Relaxed structures from a DFT study of HfCp(NMe2)3 adsorbed on chlorinated monoclinic HfO2(-111), with 2.3 terminal Cl and 6.9 bridging Cl per nm²

They can include metastable forms and reference structures, such as a clean host or a free molecule. Learned potentials proposed many of the starting structures, and made any amorphous part.

A slab (C11Cl24H23Hf37N3O60), relaxed in r2SCAN+rVV10 with the first 42 atoms held:
158
Lattice="11.8704 0 0 -4.9449 11.0328 0 0 0 35" pbc="T T F"
Cl 4.511 2.11 5
Cl -1.092 5.788 5.001
Cl 5.171 9.465 5
Cl -0.351 2.509 5.469
Cl 5.913 6.187 5.468
Cl 0.31 9.863 5.469
Cl 7.944 3.608 5.684
Cl 2.34 7.286 5.684
Cl -3.265 10.963 5.684
Cl 7.888 0.628 5.99
Cl 2.283 4.305 5.99
Cl -3.322 7.982 5.99
O 10.39 0.469 7.192
Hf 9.594 2.335 7.177
O 4.785 4.146 7.191
Hf 3.989 6.012 7.177
O -0.821 7.824 7.192
Hf -1.616 9.69 7.177
Hf 3.752 2.41 7.281
Hf -1.853 6.087 7.281
Hf 4.412 9.765 7.281
O 4.139 0.48 7.472
O -1.466 4.158 7.473
O 4.799 7.835 7.473
Hf 6.124 0.074 7.667
Hf 0.519 3.752 7.667
Hf 6.784 7.429 7.666
O 1.78 2.051 7.759
O 8.045 5.729 7.76
O 2.44 9.406 7.759
Hf 0.452 0.42 7.875
Hf 6.717 4.098 7.874
Hf 1.112 7.775 7.874
O 5.896 2.092 8.122
O 0.29 5.77 8.122
O 6.556 9.447 8.122
O -0.585 2.196 8.509
O 5.681 5.873 8.509
O 0.076 9.551 8.509
O 8.383 2.891 8.671
O 2.777 6.569 8.671
O -2.828 10.246 8.671
O 3.759 2.922 9.388
O -1.846 6.599 9.389
O 4.42 10.277 9.387
O 6.624 0.191 9.748
O 1.019 3.868 9.747
O 7.283 7.545 9.747
O 0.229 0.289 9.986
O 6.496 3.968 9.985
O 0.889 7.644 9.986
Hf 5.438 2.034 10.283
Hf -0.167 5.71 10.285
Hf 6.098 9.387 10.282
O 4.192 0.41 10.451
O -1.413 4.087 10.451
O 4.851 7.765 10.452
Hf -0.272 2.315 10.623
Hf 5.992 5.993 10.623
Hf 0.387 9.67 10.623
Hf 8.528 3.478 10.667
Hf 2.922 7.154 10.668
Hf -2.683 10.833 10.667
O 9.672 1.692 10.829
O 4.066 5.37 10.829
O -1.538 9.046 10.83
Hf 8.427 0.063 10.978
Hf 2.823 3.739 10.982
Hf -2.782 7.417 10.982
O 1.756 1.819 11.295
O 8.02 5.499 11.297
O 2.414 9.175 11.295
O 7.238 1.911 11.516
O 1.633 5.585 11.518
O -3.973 9.262 11.514
O 4.499 2.848 11.881
O -1.109 6.521 11.886
O 5.154 10.197 11.881
O -0.121 2.908 12.641
O 6.143 6.585 12.644
O 0.534 10.256 12.644
O -2.365 10.936 12.747
O 8.848 3.589 12.751
O 3.237 7.261 12.752
O 7.975 0.002 13.14
O 2.371 3.677 13.146
O -3.234 7.358 13.148
Hf 1.549 1.674 13.414
Hf 7.814 5.357 13.414
Hf 2.207 9.032 13.411
O 0.202 0.059 13.491
O 6.475 3.74 13.507
O 0.867 7.412 13.51
Hf 7.734 2.024 13.57
Hf 2.127 5.698 13.574
Hf -3.483 9.381 13.569
O 9.718 1.624 13.807
O 4.112 5.3 13.81
O -1.499 8.978 13.825
Hf 4.503 3.369 13.989
Hf -1.105 7.048 13.992
Hf 5.157 10.725 13.979
O 3.473 1.627 14.101
Hf -1.35 3.444 14.136
O -2.14 5.309 14.121
Hf 4.912 7.12 14.139
O 4.125 8.982 14.109
Hf -0.691 10.797 14.142
Cl 5.989 1.47 15.263
Cl 0.381 5.142 15.269
Cl 6.638 8.836 15.274
Cl 0.311 2.159 15.598
Cl 6.582 5.854 15.609
Cl 0.981 9.521 15.605
Cl 8.586 3.265 15.807
Cl 2.987 6.934 15.815
Cl -2.658 10.648 15.779
Cl 3.774 3.653 16.283
Cl -1.808 7.348 16.302
Cl 4.386 11.027 16.268
H 4.647 0.32 17.59
H -1.127 2.814 17.9
H 1.043 3.848 17.917
H -3.192 9.143 18.046
H 6.301 10.39 18.091
H -1.175 9.973 18.271
C -0.615 10.87 18.532
H 4.71 2.457 18.84
C -0.937 2.384 18.895
C 1.171 3.472 18.943
C -3.734 9.444 18.927
H 10.397 1.438 18.95
C 6.877 10.083 18.952
H 0.311 10.56 19.042
N 0.476 2.211 19.137
H 2.246 3.369 19.108
N 3.557 0.745 19.344
H 10.482 3.077 19.623
H 0.797 4.25 19.626
C 4.4 1.873 19.72
Hf 1.592 0.716 19.984
H 5.317 1.524 20.22
C -3.314 9.246 20.266
C 6.514 10.278 20.306
H 3.881 2.54 20.409
H -2.386 8.79 20.577
H 5.612 10.754 20.662
C -4.32 9.756 21.119
H 0.29 2.984 21.738
N 1.848 1.587 21.81
H 3.443 0.29 22.244
H -4.297 9.761 22.198
C 0.999 2.565 22.453
C 2.8 1.022 22.742
H 1.591 3.392 22.874
H 3.455 1.798 23.166
H 0.424 2.128 23.286
H 2.306 0.518 23.589

A slab (C11Cl24H23Hf37N3O60), relaxed in r2SCAN+rVV10 with the first 42 atoms held:
158
Lattice="11.8704 0 0 -4.9449 11.0328 0 0 0 35" pbc="T T F"
Cl 4.511 2.11 5
Cl -1.092 5.788 5.001
Cl 5.171 9.465 5
Cl -0.351 2.509 5.469
Cl 5.913 6.187 5.468
Cl 0.31 9.863 5.469
Cl 7.944 3.608 5.684
Cl 2.34 7.286 5.684
Cl -3.265 10.963 5.684
Cl 7.888 0.628 5.99
Cl 2.283 4.305 5.99
Cl -3.322 7.982 5.99
O 10.39 0.469 7.192
Hf 9.594 2.335 7.177
O 4.785 4.146 7.191
Hf 3.989 6.012 7.177
O -0.821 7.824 7.192
Hf -1.616 9.69 7.177
Hf 3.752 2.41 7.281
Hf -1.853 6.087 7.281
Hf 4.412 9.765 7.281
O 4.139 0.48 7.472
O -1.466 4.158 7.473
O 4.799 7.835 7.473
Hf 6.124 0.074 7.667
Hf 0.519 3.752 7.667
Hf 6.784 7.429 7.666
O 1.78 2.051 7.759
O 8.045 5.729 7.76
O 2.44 9.406 7.759
Hf 0.452 0.42 7.875
Hf 6.717 4.098 7.874
Hf 1.112 7.775 7.874
O 5.896 2.092 8.122
O 0.29 5.77 8.122
O 6.556 9.447 8.122
O -0.585 2.196 8.509
O 5.681 5.873 8.509
O 0.076 9.551 8.509
O 8.383 2.891 8.671
O 2.777 6.569 8.671
O -2.828 10.246 8.671
O 3.76 2.922 9.389
O -1.845 6.599 9.389
O 4.421 10.276 9.387
O 6.624 0.191 9.747
O 1.02 3.868 9.747
O 7.284 7.545 9.747
O 0.229 0.289 9.985
O 6.495 3.967 9.985
O 0.89 7.644 9.986
Hf 5.439 2.032 10.283
Hf -0.167 5.711 10.284
Hf 6.1 9.386 10.283
O 4.192 0.409 10.449
O -1.413 4.087 10.449
O 4.852 7.764 10.451
Hf -0.273 2.316 10.622
Hf 5.993 5.993 10.623
Hf 0.387 9.672 10.625
Hf 8.528 3.479 10.665
Hf 2.922 7.154 10.667
Hf -2.682 10.832 10.667
O 9.673 1.691 10.829
O 4.067 5.368 10.829
O -1.538 9.047 10.829
Hf 8.429 0.062 10.978
Hf 2.824 3.739 10.982
Hf -2.781 7.418 10.981
O 1.756 1.82 11.294
O 8.021 5.498 11.295
O 2.415 9.175 11.293
O 7.239 1.91 11.513
O 1.633 5.585 11.519
O -3.971 9.265 11.515
O 4.495 2.839 11.887
O -1.107 6.523 11.884
O 5.158 10.197 11.882
O -0.122 2.906 12.639
O 6.142 6.58 12.642
O 0.534 10.262 12.646
O 8.847 3.586 12.748
O 3.239 7.261 12.751
O -2.36 10.943 12.752
O 7.979 0.002 13.141
O 2.372 3.677 13.147
O -3.233 7.358 13.143
Hf 1.55 1.678 13.409
Hf 7.813 5.356 13.412
Hf 2.207 9.034 13.408
O 0.21 0.061 13.505
O 6.474 3.738 13.502
O 0.869 7.413 13.511
Hf 7.735 2.024 13.565
Hf 2.126 5.7 13.574
Hf -3.475 9.379 13.572
O 9.719 1.622 13.814
O 4.111 5.298 13.812
O -1.49 8.978 13.815
Hf 4.502 3.367 13.989
Hf -1.106 7.046 13.992
Hf 5.161 10.722 13.983
O 3.461 1.628 14.131
Hf -1.352 3.444 14.135
O -2.139 5.305 14.108
Hf 4.911 7.121 14.136
O 4.119 8.984 14.115
Hf -0.694 10.798 14.151
Cl 6.64 8.821 15.248
Cl 5.996 1.473 15.256
Cl 0.378 5.151 15.273
Cl 0.321 2.174 15.597
Cl 6.579 5.846 15.606
Cl 0.996 9.526 15.601
Cl 8.595 3.262 15.811
Cl 2.992 6.933 15.817
Cl -2.631 10.597 15.819
Cl 3.789 3.666 16.294
Cl -1.855 7.335 16.281
Cl 4.451 11.013 16.291
H 4.549 0.521 17.438
H -0.181 0.467 17.923
H 7.202 7.836 17.889
H 2.038 1.965 18.027
H -0.355 9.045 18.05
H 6.471 9.4 18.289
C 4.561 0.655 18.535
H 4.158 1.645 18.743
C 6.883 8.488 18.718
H 5.62 0.648 18.836
C 0.272 0.868 18.816
C 1.435 1.665 18.87
C -0.44 9.376 19.094
H 6.066 7.959 19.236
N -1.126 10.655 19.205
H -2.988 6.855 19.354
H 0.575 9.434 19.515
H -0.975 8.59 19.634
N -3.884 8.762 19.612
C -0.205 0.695 20.138
C 8.475 7.5 20.148
Hf -2.95 10.528 20.126
C 1.684 1.986 20.225
H 10.795 0.125 20.427
H 2.514 2.568 20.599
H 7.662 6.939 20.635
H -2.614 7.664 20.891
C 0.665 1.393 21.01
H -0.307 10.58 21.865
N -2.324 10.041 22.002
H 0.578 1.449 22.085
H 7.597 9.426 22.499
C -1.032 10.258 22.613
C -3.303 9.6 22.974
H -0.656 9.337 23.085
H -2.998 8.654 23.448
H -1.073 11.026 23.402
H -3.448 10.335 23.781

A slab (C11Cl24H23Hf37N3O60), relaxed in r2SCAN+rVV10 with the first 42 atoms held:
158
Lattice="11.8704 0 0 -4.9449 11.0328 0 0 0 35" pbc="T T F"
Cl 4.511 2.11 5
Cl -1.092 5.788 5.001
Cl 5.171 9.465 5
Cl -0.351 2.509 5.469
Cl 5.913 6.187 5.468
Cl 0.31 9.863 5.469
Cl 7.944 3.608 5.684
Cl 2.34 7.286 5.684
Cl -3.265 10.963 5.684
Cl 7.888 0.628 5.99
Cl 2.283 4.305 5.99
Cl -3.322 7.982 5.99
O 10.39 0.469 7.192
Hf 9.594 2.335 7.177
O 4.785 4.146 7.191
Hf 3.989 6.012 7.177
O -0.821 7.824 7.192
Hf -1.616 9.69 7.177
Hf 3.752 2.41 7.281
Hf -1.853 6.087 7.281
Hf 4.412 9.765 7.281
O 4.139 0.48 7.472
O -1.466 4.158 7.473
O 4.799 7.835 7.473
Hf 6.124 0.074 7.667
Hf 0.519 3.752 7.667
Hf 6.784 7.429 7.666
O 1.78 2.051 7.759
O 8.045 5.729 7.76
O 2.44 9.406 7.759
Hf 0.452 0.42 7.875
Hf 6.717 4.098 7.874
Hf 1.112 7.775 7.874
O 5.896 2.092 8.122
O 0.29 5.77 8.122
O 6.556 9.447 8.122
O -0.585 2.196 8.509
O 5.681 5.873 8.509
O 0.076 9.551 8.509
O 8.383 2.891 8.671
O 2.777 6.569 8.671
O -2.828 10.246 8.671
O 3.76 2.921 9.388
O -1.846 6.599 9.389
O 4.42 10.276 9.386
O 6.623 0.191 9.748
O 1.019 3.868 9.747
O 7.283 7.545 9.747
O 0.229 0.289 9.985
O 6.495 3.967 9.985
O 0.889 7.644 9.986
Hf 5.438 2.033 10.284
Hf -0.167 5.711 10.284
Hf 6.099 9.387 10.281
O 4.192 0.409 10.451
O -1.413 4.088 10.451
O 4.851 7.765 10.452
Hf -0.273 2.315 10.622
Hf 5.992 5.993 10.622
Hf 0.386 9.671 10.625
Hf 8.528 3.478 10.667
Hf 2.921 7.154 10.667
Hf -2.683 10.831 10.668
O 9.672 1.692 10.826
O 4.067 5.368 10.826
O -1.538 9.046 10.83
Hf 8.426 0.065 10.976
Hf 2.823 3.739 10.98
Hf -2.783 7.418 10.982
O 1.756 1.819 11.292
O 8.021 5.498 11.296
O 2.413 9.175 11.294
O 7.238 1.911 11.517
O 1.632 5.584 11.518
O -3.972 9.263 11.517
O 4.496 2.841 11.884
O -1.108 6.524 11.884
O 5.157 10.204 11.879
O -0.119 2.908 12.64
O 6.146 6.585 12.64
O 0.532 10.258 12.648
O 3.235 7.26 12.748
O 8.846 3.586 12.751
O -2.362 10.94 12.753
O 7.974 0.003 13.134
O 2.373 3.676 13.144
O -3.235 7.358 13.149
Hf 1.55 1.676 13.41
Hf 7.815 5.355 13.412
Hf 2.206 9.032 13.409
O 0.208 0.057 13.498
O 6.476 3.738 13.509
O 0.869 7.41 13.511
Hf 7.735 2.022 13.573
Hf 2.129 5.697 13.574
Hf -3.479 9.379 13.576
O 9.722 1.624 13.801
O 4.116 5.301 13.797
O -1.494 8.975 13.819
Hf 4.501 3.368 13.987
Hf -1.103 7.045 13.988
Hf 5.158 10.723 13.97
O 3.46 1.628 14.13
Hf -1.349 3.442 14.136
O -2.136 5.305 14.109
Hf 4.913 7.12 14.133
O 4.129 8.981 14.091
Hf -0.696 10.797 14.152
Cl 5.985 1.48 15.267
Cl 0.384 5.136 15.272
Cl 6.629 8.842 15.273
Cl 0.319 2.15 15.598
Cl 6.588 5.859 15.605
Cl 0.984 9.528 15.606
Cl 8.601 3.266 15.814
Cl 2.988 6.946 15.806
Cl -2.638 10.599 15.812
Cl 4.321 11.026 16.238
Cl 3.768 3.705 16.271
Cl -1.816 7.324 16.293
H 4.217 0.904 17.497
H 6.325 10.36 17.801
H -0.678 9.526 17.985
H -0.522 3.123 18.103
H -3.485 8.672 18.167
H 10.728 1.499 18.423
C 4.014 1.084 18.567
H 3.431 2.004 18.623
C 6.658 9.954 18.744
C -0.644 2.352 18.88
C 7.738 9.065 18.937
H 4.988 1.263 19.048
H 1.596 3.822 19.008
C -0.845 9.794 19.039
N -1.63 11.003 19.164
N 0.631 1.987 19.457
H -1.334 8.947 19.52
H 0.146 9.915 19.503
H 10.549 2.783 19.636
C 1.332 3.195 19.874
C 6.093 10.244 20.012
Hf 1.487 0.216 20.052
H 5.256 10.9 20.198
C 7.854 8.818 20.325
H 2.252 2.956 20.411
H 0.709 3.807 20.544
H -3.279 8.189 20.803
C 6.833 9.543 20.989
H 4.09 0.116 21.839
N 2.088 0.718 21.938
H 6.664 9.565 22.055
H 0.16 1.424 22.39
C 3.363 0.472 22.572
C 1.116 1.224 22.883
H 3.764 1.39 23.031
H 1.452 2.168 23.338
H -1.654 10.754 23.375
H 0.928 0.517 23.708

A slab (C11Cl24H23Hf37N3O60), relaxed in r2SCAN+rVV10 with the first 42 atoms held:
158
Lattice="11.8704 0 0 -4.9449 11.0328 0 0 0 35" pbc="T T F"
Cl 4.511 2.11 5
Cl -1.092 5.788 5.001
Cl 5.171 9.465 5
Cl -0.351 2.509 5.469
Cl 5.913 6.187 5.468
Cl 0.31 9.863 5.469
Cl 7.944 3.608 5.684
Cl 2.34 7.286 5.684
Cl -3.265 10.963 5.684
Cl 7.888 0.628 5.99
Cl 2.283 4.305 5.99
Cl -3.322 7.982 5.99
O 10.39 0.469 7.192
Hf 9.594 2.335 7.177
O 4.785 4.146 7.191
Hf 3.989 6.012 7.177
O -0.821 7.824 7.192
Hf -1.616 9.69 7.177
Hf 3.752 2.41 7.281
Hf -1.853 6.087 7.281
Hf 4.412 9.765 7.281
O 4.139 0.48 7.472
O -1.466 4.158 7.473
O 4.799 7.835 7.473
Hf 6.124 0.074 7.667
Hf 0.519 3.752 7.667
Hf 6.784 7.429 7.666
O 1.78 2.051 7.759
O 8.045 5.729 7.76
O 2.44 9.406 7.759
Hf 0.452 0.42 7.875
Hf 6.717 4.098 7.874
Hf 1.112 7.775 7.874
O 5.896 2.092 8.122
O 0.29 5.77 8.122
O 6.556 9.447 8.122
O -0.585 2.196 8.509
O 5.681 5.873 8.509
O 0.076 9.551 8.509
O 8.383 2.891 8.671
O 2.777 6.569 8.671
O -2.828 10.246 8.671
O 3.76 2.922 9.387
O -1.845 6.599 9.389
O 4.42 10.276 9.388
O 6.623 0.189 9.747
O 1.019 3.869 9.748
O 7.285 7.545 9.747
O 0.229 0.289 9.986
O 6.494 3.966 9.985
O 0.889 7.644 9.985
Hf 5.439 2.032 10.283
Hf -0.167 5.71 10.284
Hf 6.099 9.387 10.283
O 4.852 7.764 10.448
O 4.191 0.409 10.451
O -1.413 4.087 10.45
Hf -0.274 2.317 10.625
Hf 5.993 5.993 10.622
Hf 0.387 9.67 10.623
Hf 8.528 3.477 10.667
Hf 2.923 7.156 10.666
Hf -2.683 10.832 10.667
O 9.672 1.691 10.83
O 4.067 5.369 10.829
O -1.538 9.046 10.829
Hf 8.429 0.061 10.981
Hf 2.824 3.74 10.98
Hf -2.782 7.417 10.981
O 1.753 1.821 11.294
O 8.021 5.497 11.293
O 2.415 9.175 11.296
O 7.238 1.909 11.513
O 1.634 5.588 11.516
O -3.972 9.262 11.518
O 4.494 2.84 11.882
O -1.108 6.52 11.885
O 5.157 10.196 11.884
O -0.128 2.905 12.647
O 6.143 6.585 12.638
O 0.536 10.258 12.643
O 8.848 3.585 12.75
O 3.242 7.266 12.75
O -2.365 10.939 12.752
O 7.977 0.002 13.144
O 2.372 3.68 13.145
O -3.233 7.354 13.145
Hf 1.546 1.678 13.41
Hf 7.815 5.353 13.409
Hf 2.207 9.035 13.413
O 0.209 0.056 13.506
O 6.47 3.738 13.498
O 0.869 7.416 13.507
Hf 7.731 2.025 13.568
Hf 2.129 5.702 13.569
Hf -3.477 9.375 13.572
O 9.716 1.622 13.818
O 4.113 5.301 13.812
O -1.493 8.974 13.812
Hf 4.499 3.368 13.986
Hf -1.104 7.043 13.989
Hf 5.162 10.725 13.989
O 3.458 1.629 14.119
O -2.14 5.303 14.121
Hf 4.913 7.124 14.135
O 4.122 8.987 14.121
Hf -0.696 10.799 14.137
Hf -1.354 3.44 14.153
Cl 5.98 1.46 15.251
Cl 0.388 5.15 15.264
Cl 6.646 8.826 15.267
Cl 0.334 2.166 15.602
Cl 6.588 5.857 15.591
Cl 0.973 9.521 15.611
Cl 8.553 3.256 15.8
Cl 2.991 6.933 15.813
Cl -2.615 10.607 15.817
Cl 3.812 3.661 16.297
Cl -1.834 7.335 16.29
Cl 4.462 11.027 16.293
H -0.986 3.996 17.488
H 7.105 0.824 17.936
H 6.239 4.322 17.887
H 10.33 2.477 18.221
H 8.036 6.279 18.311
H 6.056 2.173 18.41
C -1.036 3.422 18.432
H 0.006 3.207 18.719
C 6.721 1.399 18.792
C 6.461 4.789 18.834
H -0.98 6.057 18.833
C 7.395 5.826 19.054
H 9.106 0.334 19.191
H 6.117 0.701 19.395
N -1.729 4.169 19.448
N 7.803 1.963 19.562
C -1.048 5.419 19.728
C 8.683 0.899 20.033
C 5.856 4.466 20.074
H -0.023 5.243 20.087
H 5.104 3.706 20.232
Hf 8.312 3.805 20.279
C 7.382 6.13 20.436
H -1.567 5.986 20.506
H 9.515 1.304 20.616
H 8.144 0.186 20.675
H 7.988 6.875 20.931
C 6.423 5.295 21.064
H -1.014 3.909 22.133
H 6.186 5.289 22.117
N 8.817 3.436 22.228
H 6.86 2.811 22.686
C 10.107 3.594 22.861
C 7.822 2.985 23.177
H 10.453 2.65 23.31
H 8.12 2.037 23.651
H -1.79 4.341 23.671
H 7.657 3.714 23.988

The free adsorbate (C11H23HfN3), relaxed in r2SCAN+rVV10:
38
C11H23HfN3
Hf -0.15 -0.293 -0.078
C -0.58 -2.499 -1.315
C -0.02 -2.813 -0.053
C -0.944 -2.422 0.943
C -2.074 -1.864 0.294
C -1.847 -1.918 -1.1
H -0.125 -2.672 -2.278
H 0.95 -3.257 0.119
H -0.809 -2.52 2.01
H -2.946 -1.459 0.786
H -2.514 -1.558 -1.868
C 2.657 0.854 -0.292
N 1.798 -0.233 -0.735
C 2.555 -1.11 -1.603
H 3.561 0.468 0.204
H 2.996 1.473 -1.138
H 2.138 1.501 0.417
H 1.957 -1.954 -1.94
H 2.916 -0.579 -2.497
H 3.445 -1.509 -1.092
C -0.692 1.612 2.376
N 0.076 0.553 1.764
C 0.987 -0.056 2.71
H -1.355 2.072 1.642
H -1.308 1.245 3.213
H -0.037 2.397 2.785
H 0.459 -0.503 3.568
H 1.577 -0.844 2.231
H 1.697 0.681 3.115
C -2.636 1.342 -1.254
N -1.227 1.194 -0.972
C -0.504 2.378 -1.403
H -2.83 1.442 -2.333
H -3.206 0.49 -0.884
H -3.043 2.245 -0.773
H 0.565 2.286 -1.203
H -0.866 3.279 -0.884
H -0.623 2.554 -2.483
